Relaxed structures: I-42d CuInSe2(101) on R3c Ag3AsSe3(11-20)

3 cells of CuInSe2(101) on 2 of Ag3AsSe3(11-20), with [1-1-1] along [1-10-1]; the film is strained by +1.0% and −0.1% in the plane and −0.4% along its normal. The learned potential PET-MAD placed the film on the substrate, for up to three pairs of terminations. DFT then relaxed up to 6 Å on each side of the interface, with the rest of the substrate held and the rest of the film rigid, and the same atoms of each slab alone.

The interface (48 Ag, 16 As, 30 Cu, 30 In and 108 Se atoms), relaxed in r2SCAN+rVV10:
232
Lattice="7.1638 0 0 -0.1674 15.8674 0 0 0 61.44" pbc="T T F"
Se 2.589 0.184 6.873
Se 6.087 8.117 6.873
Se 4.014 4.01 7.447
Se 0.349 11.944 7.447
Ag 4.041 6.663 7.564
Ag 0.375 14.596 7.564
Ag 0.713 1.502 7.878
Ag 4.211 9.436 7.878
Se 1.609 6.748 8.802
Se 5.107 14.681 8.802
As 3.807 0.775 8.873
Ag 1.893 3.821 8.94
As 0.142 8.708 8.873
Ag 5.391 11.754 8.94
As 5.469 4.712 9.193
As 1.803 12.645 9.193
Se 6.845 2.76 9.767
Se 3.179 10.694 9.767
Ag 3.541 7.654 10.308
Ag -0.125 15.587 10.308
Se 2.557 0.07 10.89
Se 6.056 8.004 10.89
Se 3.93 4.34 11.039
Se 0.265 12.274 11.039
Ag 1.257 5.85 11.229
Ag 4.755 13.783 11.229
Ag 1.863 2.37 11.835
Ag 5.361 10.304 11.835
Ag 5.138 2.389 12.351
Ag 1.472 10.323 12.351
Se 6.269 0.176 12.941
Ag 5.187 5.526 12.871
Se 2.604 8.11 12.941
Ag 1.522 13.46 12.871
Se 0.558 4.274 13.128
Se 4.056 12.207 13.128
Ag 0.161 7.743 13.668
Ag 3.659 15.676 13.668
Se 3.593 2.936 14.668
Se -0.073 10.869 14.668
As 0.408 0.924 14.855
As 2.157 4.891 14.855
As 3.906 8.858 14.855
As 5.655 12.825 14.855
Se 5.342 6.902 15.043
Se 1.676 14.836 15.043
Ag 5.575 3.776 16.043
Ag 1.91 11.71 16.043
Se 5.973 0.307 16.583
Se 2.307 8.24 16.583
Ag 3.438 1.56 16.84
Se 0.855 4.143 16.77
Ag 6.936 9.493 16.84
Se 4.353 12.076 16.77
Ag 6.887 6.356 17.36
Ag 3.222 14.29 17.36
Ag 3.305 6.356 18.027
Ag 6.804 14.29 18.027
Ag 7.02 1.56 18.548
Ag 3.355 9.493 18.548
Se 4.437 4.143 18.617
Se 0.771 12.076 18.617
Se 2.391 0.307 18.805
Se 5.889 8.24 18.805
Ag 1.994 3.776 19.345
Ag 5.492 11.71 19.345
Se 1.76 6.902 20.345
Se 5.258 14.836 20.345
As 3.99 0.924 20.532
As 5.739 4.891 20.532
As 0.324 8.858 20.532
As 2.073 12.825 20.532
Se 0.011 2.936 20.719
Se 3.509 10.869 20.719
Ag 3.743 7.743 21.72
Ag 0.077 15.676 21.72
Se 4.14 4.274 22.26
Se 0.474 12.207 22.26
Se 2.688 0.176 22.447
Se 6.186 8.11 22.447
Ag 1.605 5.526 22.516
Ag 5.104 13.46 22.516
Ag 1.556 2.389 23.037
Ag 5.054 10.323 23.037
Ag 1.708 10.3 23.579
Ag 5.48 2.63 23.774
Ag 0.913 13.959 24.02
Ag 5.303 5.7 24.109
Se 3.686 12.323 24.199
Se 5.973 0.206 24.492
Se 2.506 8.049 24.502
Se 0.665 4.263 24.58
Ag 3.331 0.938 24.941
Ag 0.125 7.77 25.342
Se 6.57 10.703 25.544
As 5.214 12.683 26.014
Ag 1.483 12.046 26.147
Se 1.598 15.042 26.231
Se 3.886 3.195 26.312
As 3.911 8.901 26.32
As 2.133 4.876 26.465
Se 5.217 6.842 26.468
As 7.105 0.715 26.564
Se 3.557 12.005 27.632
Ag 3.682 0.988 27.765
Ag 0.518 9.818 27.764
Se 5.513 15.157 27.99
Se 0.578 4.192 28.213
Ag 0.047 6.989 28.218
Se 2.619 8.486 28.354
Ag 5.07 3.305 28.7
Ag 2.707 14.111 28.985
Se 4.153 5.602 29.627
Se 6.304 11.117 29.552
Se 1.838 0.548 29.67
In 3.901 10.251 30.083
In 1.786 5.054 30.429
In 6.432 15.672 30.389
Se 5.448 2.059 31.023
Se 0.498 7.286 30.951
Se 2.79 12.439 31.104
In 5.25 6.625 31.709
In 0.344 11.813 31.692
In 3.031 1.409 31.784
Se 3.952 8.799 32.345
Se 6.284 14.049 32.415
Se 1.646 3.498 32.511
Cu 1.683 8.223 32.879
Cu 3.982 13.465 32.926
Cu 6.514 2.946 32.992
Se 5.203 4.861 33.625
Se 0.343 10.1 33.636
Se 2.715 15.418 33.593
Cu 5.174 9.754 34.193
Cu 0.393 15.06 34.205
Cu 2.901 4.554 34.273
Se 6.597 1.272 34.718
Se 1.751 6.615 34.698
Se 4.098 11.853 34.722
In 4.151 0.79 35.517
In 6.483 6.079 35.517
In 1.652 11.369 35.517
Se 3.004 3.058 36.16
Se 5.336 8.347 36.16
Se 0.505 13.636 36.16
In 0.559 2.377 36.805
In 2.892 7.666 36.805
In 5.224 12.955 36.805
Se 6.432 4.512 37.608
Se 1.6 9.801 37.608
Se 3.932 15.09 37.608
Cu 4.124 3.968 38.096
Cu 6.456 9.257 38.096
Cu 1.624 14.546 38.096
Se 0.5 0.622 38.741
Se 2.832 5.911 38.741
Se 5.165 11.2 38.741
Cu 5.357 0.264 39.386
Cu 0.525 5.553 39.386
Cu 2.857 10.842 39.386
Se 4.21 2.337 39.873
Se 6.542 7.626 39.873
Se 1.711 12.915 39.873
In 1.766 1.842 40.678
In 4.098 7.131 40.678
In 6.43 12.42 40.678
Se 0.619 4.11 41.32
Se 2.951 9.399 41.32
Se 5.283 14.688 41.32
In 5.338 3.429 41.966
In 0.506 8.718 41.966
In 2.838 14.007 41.966
Se 1.714 0.275 42.768
Se 4.046 5.564 42.768
Se 6.378 10.853 42.768
Cu 1.738 5.019 43.257
Cu 4.071 10.309 43.257
Cu 6.403 15.598 43.257
Se 5.279 1.673 43.902
Se 0.447 6.963 43.902
Se 2.779 12.252 43.902
Cu 2.972 1.316 44.547
Cu 5.304 6.605 44.547
Cu 0.472 11.894 44.547
Se 1.825 3.389 45.034
Se 4.157 8.678 45.034
Se 6.489 13.967 45.034
In 6.544 2.894 45.839
In 1.712 8.183 45.839
In 4.045 13.472 45.839
Se 5.397 5.162 46.481
Se 0.565 10.451 46.481
Se 2.897 15.74 46.481
In 2.952 4.48 47.127
In 5.284 9.77 47.127
In 0.453 15.059 47.127
Se 6.492 1.327 47.929
Se 1.661 6.616 47.929
Se 3.993 11.905 47.929
Cu 4.184 0.782 48.417
Cu 6.517 6.071 48.417
Cu 1.685 11.36 48.417
Se 2.893 2.725 49.063
Se 5.225 8.014 49.063
Se 0.394 13.304 49.063
Cu 0.586 2.368 49.708
Cu 2.918 7.657 49.708
Cu 5.25 12.946 49.708
Se 6.629 4.441 50.197
Se 1.797 9.731 50.197
Se 4.13 15.02 50.197
In 4.213 3.892 50.995
In 6.545 9.181 50.995
In 1.713 14.47 50.995
Se 0.646 0.845 51.57
Se 2.978 6.134 51.57
Se 5.31 11.423 51.57
In 5.393 0.131 52.387
In 0.561 5.42 52.387
In 2.893 10.709 52.387
Se 3.996 2.29 53.047
Se 6.328 7.579 53.047
Se 1.496 12.868 53.047
Cu 1.37 2.322 53.205
Cu 3.702 7.612 53.205
Cu 6.034 12.901 53.205
Cu 5.972 3.145 53.798
Cu 1.141 8.434 53.798
Cu 3.473 13.723 53.798
Se 0.723 4.062 54.567
Se 3.055 9.351 54.567
Se 5.387 14.64 54.567

The slab of R3c Ag3AsSe3(11-20) alone (48 Ag, 16 As and 48 Se atoms), relaxed in r2SCAN+rVV10:
112
Lattice="7.1638 0 0 -0.1674 15.8674 0 0 0 35.84" pbc="T T F"
Se 2.589 0.184 7.095
Se 6.087 8.117 7.095
Se 4.014 4.01 7.668
Se 0.349 11.944 7.668
Ag 4.041 6.663 7.786
Ag 0.375 14.596 7.786
Ag 0.713 1.502 8.1
Ag 4.211 9.436 8.1
Se 1.609 6.748 9.024
Se 5.107 14.681 9.024
As 3.807 0.775 9.094
As 0.142 8.708 9.094
Ag 1.893 3.821 9.161
Ag 5.391 11.754 9.161
As 5.469 4.712 9.414
As 1.803 12.645 9.414
Se 6.845 2.76 9.989
Se 3.179 10.694 9.989
Ag 3.541 7.654 10.529
Ag -0.125 15.587 10.529
Se 2.557 0.07 11.111
Se 6.056 8.004 11.111
Se 3.93 4.34 11.26
Se 0.265 12.274 11.26
Ag 1.257 5.85 11.451
Ag 4.755 13.783 11.451
Ag 1.863 2.37 12.057
Ag 5.361 10.304 12.057
Ag 5.138 2.389 12.572
Ag 1.472 10.323 12.572
Ag 5.187 5.526 13.093
Ag 1.522 13.46 13.093
Se 6.269 0.176 13.163
Se 2.604 8.11 13.163
Se 0.558 4.274 13.35
Se 4.056 12.207 13.35
Ag 0.161 7.743 13.889
Ag 3.659 15.676 13.889
Se 3.593 2.936 14.89
Se -0.073 10.869 14.89
As 0.408 0.924 15.077
As 2.157 4.891 15.077
As 3.906 8.858 15.077
As 5.655 12.825 15.077
Se 5.342 6.902 15.264
Se 1.676 14.836 15.264
Ag 5.575 3.776 16.265
Ag 1.91 11.71 16.265
Se 5.973 0.307 16.805
Se 2.307 8.24 16.805
Se 0.855 4.143 16.992
Se 4.353 12.076 16.992
Ag 3.438 1.56 17.061
Ag 6.936 9.493 17.061
Ag 6.887 6.356 17.582
Ag 3.222 14.29 17.582
Ag 3.305 6.356 18.249
Ag 6.804 14.29 18.249
Ag 7.02 1.56 18.77
Se 4.437 4.143 18.839
Ag 3.355 9.493 18.77
Se 0.771 12.076 18.839
Se 2.391 0.307 19.026
Se 5.889 8.24 19.026
Ag 1.994 3.776 19.566
Ag 5.492 11.71 19.566
Se 1.76 6.902 20.567
Se 5.258 14.836 20.567
As 3.99 0.924 20.754
As 5.739 4.891 20.754
As 0.324 8.858 20.754
As 2.073 12.825 20.754
Se 0.011 2.936 20.941
Se 3.509 10.869 20.941
Ag 3.743 7.743 21.941
Ag 0.077 15.676 21.941
Se 4.14 4.274 22.481
Se 0.474 12.207 22.481
Se 2.688 0.176 22.668
Ag 1.605 5.526 22.738
Se 6.186 8.11 22.668
Ag 5.104 13.46 22.738
Ag 1.556 2.389 23.259
Ag 5.054 10.323 23.259
Ag 5.448 2.401 23.828
Ag 1.783 10.335 23.828
Ag 4.812 5.857 24.376
Ag 1.146 13.791 24.376
Se 0.376 4.348 24.577
Se 3.874 12.282 24.577
Se 6.142 0.086 24.732
Se 2.476 8.02 24.732
Ag -0.028 7.6 25.281
Ag 3.47 15.534 25.281
Se 3.229 2.725 25.849
Se 6.727 10.659 25.849
As 1.899 4.694 26.441
As 5.397 12.628 26.441
Ag 5.455 3.816 26.634
Ag 1.79 11.75 26.634
As 0.238 0.776 26.762
Se 5.196 6.734 26.804
As 3.736 8.71 26.762
Se 1.53 14.667 26.804
Ag 4.322 1.494 27.721
Ag 0.657 9.428 27.721
Ag 0.443 6.649 28.024
Ag 3.941 14.582 28.024
Se 0.397 4 28.154
Se 3.895 11.934 28.154
Se 6.168 0.14 28.723
Se 2.502 8.073 28.723

The strained slab of I-42d CuInSe2(101) alone (30 Cu, 30 In and 60 Se atoms), relaxed in r2SCAN+rVV10:
120
Lattice="7.1638 0 0 -0.1674 15.8674 0 0 0 38.4" pbc="T T F"
Se 1.773 0.197 6.739
Se 4.106 5.486 6.74
Se 6.437 10.777 6.739
Se 5.348 2.111 7.908
Se 0.517 7.4 7.908
Se 2.848 12.689 7.909
In 6.85 0.074 8.112
In 2.02 5.364 8.113
In 4.351 10.653 8.113
In 3.011 1.316 8.677
In 5.343 6.605 8.678
In 0.511 11.894 8.678
Se 1.587 3.357 9.637
Se 3.919 8.647 9.637
Se 6.251 13.935 9.637
Cu 6.375 2.811 9.957
Cu 1.544 8.1 9.957
Cu 3.876 13.39 9.958
Se 5.241 4.867 10.668
Se 0.41 10.157 10.668
Se 2.741 15.446 10.668
Cu 2.933 4.507 11.294
Cu 5.266 9.796 11.294
Cu 0.434 15.085 11.294
Se 6.589 1.273 11.818
Se 1.758 6.562 11.818
Se 4.09 11.851 11.818
In 4.154 0.782 12.611
In 6.486 6.071 12.611
In 1.655 11.361 12.611
Se 3.007 3.05 13.253
Se 5.339 8.339 13.253
Se 0.508 13.629 13.253
In 0.562 2.369 13.899
In 2.894 7.658 13.899
In 5.227 12.947 13.899
Se 6.434 4.504 14.701
Se 1.603 9.793 14.701
Se 3.935 15.083 14.701
Cu 4.127 3.96 15.189
Cu 6.459 9.249 15.189
Cu 1.627 14.538 15.189
Se 0.503 0.614 15.835
Se 2.835 5.903 15.835
Se 5.167 11.192 15.835
Cu 5.36 0.256 16.48
Cu 0.528 5.545 16.48
Cu 2.86 10.835 16.48
Se 4.213 2.329 16.967
Se 6.545 7.618 16.967
Se 1.714 12.907 16.967
In 1.769 1.834 17.772
In 4.101 7.123 17.772
In 6.433 12.412 17.772
Se 0.622 4.102 18.414
Se 2.954 9.391 18.414
Se 5.286 14.681 18.414
In 5.34 3.421 19.06
In 0.509 8.71 19.06
In 2.841 13.999 19.06
Se 1.717 0.267 19.862
Se 4.049 5.556 19.862
Se 6.381 10.845 19.862
Cu 1.741 5.012 20.35
Cu 4.073 10.301 20.35
Cu 6.405 15.59 20.35
Se 5.281 1.666 20.996
Se 0.45 6.955 20.996
Se 2.782 12.244 20.996
Cu 2.974 1.308 21.641
Cu 5.307 6.597 21.641
Cu 0.475 11.886 21.641
Se 1.828 3.381 22.128
Se 4.16 8.67 22.128
Se 6.492 13.959 22.128
In 6.547 2.886 22.933
In 1.715 8.175 22.933
In 4.047 13.464 22.933
Se 5.4 5.154 23.575
Se 0.568 10.443 23.575
Se 2.9 15.732 23.575
In 2.955 4.473 24.221
In 5.287 9.762 24.221
In 0.456 15.051 24.221
Se 6.495 1.319 25.023
Se 1.663 6.608 25.023
Se 3.996 11.897 25.023
Cu 4.187 0.774 25.511
Cu 6.52 6.064 25.511
Cu 1.688 11.353 25.511
Se 2.896 2.717 26.157
Se 5.228 8.007 26.157
Se 0.396 13.296 26.157
Cu 0.589 2.36 26.802
Cu 2.921 7.649 26.802
Cu 5.253 12.938 26.802
Se 6.632 4.433 27.291
Se 1.8 9.723 27.291
Se 4.132 15.012 27.291
In 4.216 3.884 28.089
In 6.548 9.173 28.089
In 1.716 14.462 28.089
Se 0.649 0.837 28.664
Se 2.981 6.126 28.664
Se 5.313 11.415 28.664
In 5.396 0.123 29.481
In 0.564 5.412 29.481
In 2.896 10.701 29.481
Se 3.999 2.282 30.141
Se 6.331 7.571 30.141
Se 1.499 12.861 30.141
Cu 1.373 2.315 30.299
Cu 3.705 7.604 30.299
Cu 6.037 12.893 30.299
Cu 5.975 3.137 30.892
Cu 1.144 8.426 30.892
Cu 3.476 13.715 30.892
Se 0.726 4.054 31.661
Se 3.058 9.344 31.661
Se 5.39 14.633 31.661

The interface (48 Ag, 16 As, 30 Cu, 30 In and 108 Se atoms), relaxed in r2SCAN+rVV10:
232
Lattice="7.1638 0 0 -0.1674 15.8674 0 0 0 61.44" pbc="T T F"
Se 2.589 0.184 6.96
Se 6.087 8.117 6.96
Se 4.014 4.01 7.533
Se 0.349 11.944 7.533
Ag 4.041 6.663 7.65
Ag 0.375 14.596 7.65
Ag 0.713 1.502 7.964
Ag 4.211 9.436 7.964
Se 1.609 6.748 8.889
Se 5.107 14.681 8.889
As 3.807 0.775 8.959
Ag 1.893 3.821 9.026
As 0.142 8.708 8.959
Ag 5.391 11.754 9.026
As 5.469 4.712 9.279
As 1.803 12.645 9.279
Se 6.845 2.76 9.853
Se 3.179 10.694 9.853
Ag 3.541 7.654 10.394
Ag -0.125 15.587 10.394
Se 2.557 0.07 10.976
Se 6.056 8.004 10.976
Se 3.93 4.34 11.125
Se 0.265 12.274 11.125
Ag 1.257 5.85 11.315
Ag 4.755 13.783 11.315
Ag 1.863 2.37 11.921
Ag 5.361 10.304 11.921
Ag 5.138 2.389 12.437
Ag 1.472 10.323 12.437
Se 6.269 0.176 13.027
Ag 5.187 5.526 12.957
Se 2.604 8.11 13.027
Ag 1.522 13.46 12.957
Se 0.558 4.274 13.214
Se 4.056 12.207 13.214
Ag 0.161 7.743 13.754
Ag 3.659 15.676 13.754
Se 3.593 2.936 14.755
Se -0.073 10.869 14.755
As 0.408 0.924 14.941
As 2.157 4.891 14.941
As 3.906 8.858 14.941
As 5.655 12.825 14.941
Se 5.342 6.902 15.129
Se 1.676 14.836 15.129
Ag 5.575 3.776 16.129
Ag 1.91 11.71 16.129
Se 5.973 0.307 16.669
Se 2.307 8.24 16.669
Ag 3.438 1.56 16.926
Se 0.855 4.143 16.856
Ag 6.936 9.493 16.926
Se 4.353 12.076 16.856
Ag 6.887 6.356 17.447
Ag 3.222 14.29 17.447
Ag 3.305 6.356 18.113
Ag 6.804 14.29 18.113
Ag 7.02 1.56 18.634
Ag 3.355 9.493 18.634
Se 4.437 4.143 18.704
Se 0.771 12.076 18.704
Se 2.391 0.307 18.891
Se 5.889 8.24 18.891
Ag 1.994 3.776 19.431
Ag 5.492 11.71 19.431
Se 1.76 6.902 20.431
Se 5.258 14.836 20.431
As 3.99 0.924 20.618
As 5.739 4.891 20.618
As 0.324 8.858 20.618
As 2.073 12.825 20.618
Se 0.011 2.936 20.805
Se 3.509 10.869 20.805
Ag 3.743 7.743 21.806
Ag 0.077 15.676 21.806
Se 4.14 4.274 22.346
Se 0.474 12.207 22.346
Se 2.688 0.176 22.533
Se 6.186 8.11 22.533
Ag 1.605 5.526 22.602
Ag 5.104 13.46 22.602
Ag 1.556 2.389 23.123
Ag 5.054 10.323 23.123
Ag 5.295 2.421 23.807
Ag 1.437 10.548 24.087
Ag 5.051 5.732 24.176
Se 2.452 8.169 24.325
Ag 1.439 13.55 24.317
Se 0.481 4.319 24.495
Se 6.333 0.198 24.608
Se 4.05 12.233 24.552
Ag 0.016 7.667 25.056
Ag 3.706 15.634 25.166
Se 3.412 2.91 25.916
As 2.077 4.943 26.211
As 3.762 8.896 26.222
Se 6.862 10.536 26.224
As 5.714 12.64 26.294
Se 5.122 6.854 26.449
As 0.516 0.921 26.533
Se 1.743 14.772 26.582
Ag 5.61 3.895 26.744
Ag 1.906 11.601 26.947
Ag 0.264 7.167 27.838
Se 0.606 4.282 28.044
Ag 4.032 14.751 27.991
Ag 4.372 1.718 28.056
Se 4.19 12.057 28.118
Se 2.421 8.486 28.187
Se 6.451 0.275 28.523
Ag 6.037 9.697 28.685
Cu 1.505 10.377 29.35
Se 0.512 12.486 29.587
Cu 6.509 5.458 29.678
Se 2.556 2.177 29.901
Se 5.362 7.467 29.993
Cu 5.429 11.977 30.211
Cu 3.539 0.177 30.274
Cu 0.319 1.388 30.408
Cu 3.172 7.169 30.862
Se 6.399 3.53 31.088
Se 4.054 14.052 31.143
Se 1.702 8.957 31.315
In 1.471 13.57 31.721
In 3.937 3.086 31.879
In 6.435 8.457 32.101
Se 0.567 0.039 32.422
Se 2.87 5.415 32.443
Se 5.29 10.795 32.391
In 0.424 4.706 33.118
In 5.133 15.323 33.177
In 2.911 10.138 33.273
Se 3.992 1.563 34.002
Se 1.506 12.206 33.968
Se 6.309 6.793 34.066
Cu 1.659 0.982 34.376
Cu 3.966 6.275 34.403
Cu 6.375 11.604 34.413
Se 0.441 2.97 35.085
Se 2.773 8.259 35.085
Se 5.105 13.548 35.085
Cu 5.298 2.612 35.73
Cu 0.466 7.901 35.73
Cu 2.798 13.19 35.73
Se 4.151 4.685 36.217
Se 6.483 9.974 36.217
Se 1.651 15.263 36.217
In 1.706 4.19 37.022
In 4.039 9.479 37.022
In 6.371 14.768 37.022
Se 5.391 1.169 37.664
Se 0.56 6.458 37.664
Se 2.892 11.747 37.664
In 2.946 0.487 38.31
In 5.279 5.776 38.31
In 0.447 11.065 38.31
Se 1.655 2.623 39.112
Se 3.987 7.912 39.112
Se 6.319 13.201 39.112
Cu 6.511 2.078 39.6
Cu 1.679 7.367 39.6
Cu 4.011 12.656 39.6
Se 5.219 4.021 40.246
Se 0.388 9.31 40.246
Se 2.72 14.6 40.246
Cu 2.912 3.664 40.891
Cu 5.245 8.953 40.891
Cu 0.413 14.242 40.891
Se 6.597 0.448 41.378
Se 1.765 5.737 41.378
Se 4.098 11.026 41.378
In 6.485 5.242 42.183
In 1.653 10.531 42.183
In 3.985 15.82 42.183
Se 3.006 2.221 42.825
Se 5.338 7.51 42.825
Se 0.506 12.799 42.825
In 0.561 1.539 43.471
In 2.893 6.828 43.471
In 5.225 12.117 43.471
Se 6.433 3.675 44.273
Se 1.601 8.964 44.273
Se 3.934 14.253 44.273
Cu 4.125 3.13 44.761
Cu 6.457 8.419 44.761
Cu 1.626 13.708 44.761
Se 2.834 5.073 45.407
Se 5.166 10.362 45.407
Se 0.334 15.651 45.407
Cu 0.527 4.716 46.052
Cu 2.859 10.005 46.052
Cu 5.191 15.294 46.052
Se 4.212 1.5 46.539
Se 6.544 6.789 46.539
Se 1.712 12.078 46.539
In 1.767 1.005 47.344
In 4.099 6.294 47.344
In 6.431 11.583 47.344
Se 0.62 3.273 47.986
Se 2.952 8.562 47.986
Se 5.284 13.851 47.986
In 5.339 2.591 48.632
In 0.507 7.88 48.632
In 2.84 13.169 48.632
Se 4.056 4.717 49.427
Se 6.388 10.006 49.427
Se 1.557 15.295 49.427
Cu 1.74 4.199 49.943
Cu 4.072 9.488 49.943
Cu 6.404 14.777 49.943
Se 5.29 0.861 50.573
Se 0.458 6.15 50.573
Se 2.79 11.439 50.573
Cu 3.002 0.319 51.285
Cu 5.334 5.608 51.285
Cu 0.502 10.897 51.285
Se 1.805 2.434 51.604
Se 4.137 7.723 51.604
Se 6.469 13.012 51.604
In 6.5 2.108 52.562
In 1.669 7.397 52.562
In 4.001 12.687 52.562
In 2.996 4.103 53.131
In 5.328 9.392 53.131
In 0.497 14.681 53.131
Se 5.512 4.373 53.331
Se 0.68 9.662 53.331
Se 3.013 14.951 53.331
Se 6.5 0.436 54.495
Se 1.669 5.725 54.495
Se 4.001 11.014 54.495

The strained slab of I-42d CuInSe2(101) alone (30 Cu, 30 In and 60 Se atoms), relaxed in r2SCAN+rVV10:
120
Lattice="7.1638 0 0 -0.1674 15.8674 0 0 0 38.4" pbc="T T F"
Se 0.392 12.85 6.75
Se 2.889 2.273 6.751
Se 5.224 7.561 6.75
Cu 3.537 0.243 7.473
Cu 5.87 5.531 7.473
Cu 1.04 10.819 7.472
Cu 1.16 1.614 8.122
Cu 3.496 6.902 8.122
Cu 5.827 12.19 8.121
Se 6.561 3.506 8.258
Se 1.731 8.795 8.257
Se 4.063 14.085 8.256
In 4.026 3.064 8.922
In 6.36 8.354 8.921
In 1.528 13.642 8.921
Se 0.605 0.05 9.735
Se 2.938 5.339 9.735
Se 5.27 10.628 9.735
In 0.438 4.751 10.32
In 2.77 10.04 10.32
In 5.102 15.329 10.32
Se 4.035 1.613 11.121
Se 6.367 6.903 11.12
Se 1.536 12.192 11.12
Cu 1.746 1.052 11.613
Cu 4.078 6.341 11.613
Cu 6.41 11.63 11.613
Se 0.455 2.988 12.251
Se 2.787 8.277 12.251
Se 5.119 13.566 12.251
Cu 5.311 2.631 12.896
Cu 0.48 7.92 12.896
Cu 2.812 13.209 12.896
Se 4.165 4.704 13.382
Se 6.497 9.993 13.382
Se 1.665 15.282 13.382
In 1.72 4.209 14.187
In 4.052 9.498 14.187
In 6.384 14.787 14.187
Se 5.405 1.187 14.83
Se 0.573 6.477 14.83
Se 2.905 11.766 14.83
In 2.96 0.506 15.475
In 5.292 5.795 15.475
In 0.46 11.084 15.475
Se 1.668 2.641 16.277
Se 4.001 7.931 16.277
Se 6.333 13.22 16.277
Cu 6.524 2.097 16.766
Cu 1.693 7.386 16.766
Cu 4.025 12.675 16.766
Se 5.233 4.04 17.412
Se 0.401 9.329 17.412
Se 2.733 14.618 17.412
Cu 2.926 3.683 18.056
Cu 5.258 8.972 18.056
Cu 0.426 14.261 18.056
Se 6.611 0.466 18.543
Se 1.779 5.755 18.543
Se 4.111 11.044 18.543
In 6.498 5.261 19.348
In 1.667 10.55 19.348
In 3.999 15.839 19.348
Se 3.019 2.239 19.99
Se 5.351 7.529 19.99
Se 0.52 12.818 19.99
In 0.574 1.558 20.636
In 2.907 6.847 20.636
In 5.239 12.136 20.636
Se 6.447 3.693 21.438
Se 1.615 8.982 21.438
Se 3.947 14.272 21.438
Cu 4.139 3.149 21.927
Cu 6.471 8.438 21.927
Cu 1.639 13.727 21.927
Se 2.847 5.092 22.572
Se 5.18 10.381 22.572
Se 0.348 15.67 22.572
Cu 0.54 4.734 23.217
Cu 2.873 10.024 23.217
Cu 5.205 15.313 23.217
Se 4.225 1.518 23.704
Se 6.557 6.807 23.704
Se 1.726 12.096 23.704
In 1.781 1.023 24.509
In 4.113 6.312 24.509
In 6.445 11.601 24.509
Se 0.634 3.291 25.151
Se 2.966 8.58 25.151
Se 5.298 13.869 25.151
In 5.353 2.61 25.797
In 0.521 7.899 25.797
In 2.853 13.188 25.797
Se 4.07 4.736 26.592
Se 6.402 10.025 26.592
Se 1.57 15.314 26.592
Cu 1.754 4.218 27.108
Cu 4.086 9.507 27.108
Cu 6.418 14.796 27.108
Se 5.303 0.879 27.738
Se 0.472 6.169 27.738
Se 2.804 11.458 27.738
Cu 3.015 0.337 28.45
Cu 5.348 5.626 28.45
Cu 0.516 10.915 28.45
Se 1.818 2.453 28.769
Se 4.151 7.742 28.769
Se 6.483 13.031 28.769
In 6.514 2.127 29.727
In 1.682 7.416 29.727
In 4.014 12.705 29.727
In 3.01 4.122 30.296
In 5.342 9.411 30.296
In 0.51 14.7 30.296
Se 5.526 4.392 30.496
Se 0.694 9.681 30.496
Se 3.026 14.97 30.496
Se 6.514 0.455 31.66
Se 1.682 5.744 31.66
Se 4.014 11.033 31.66
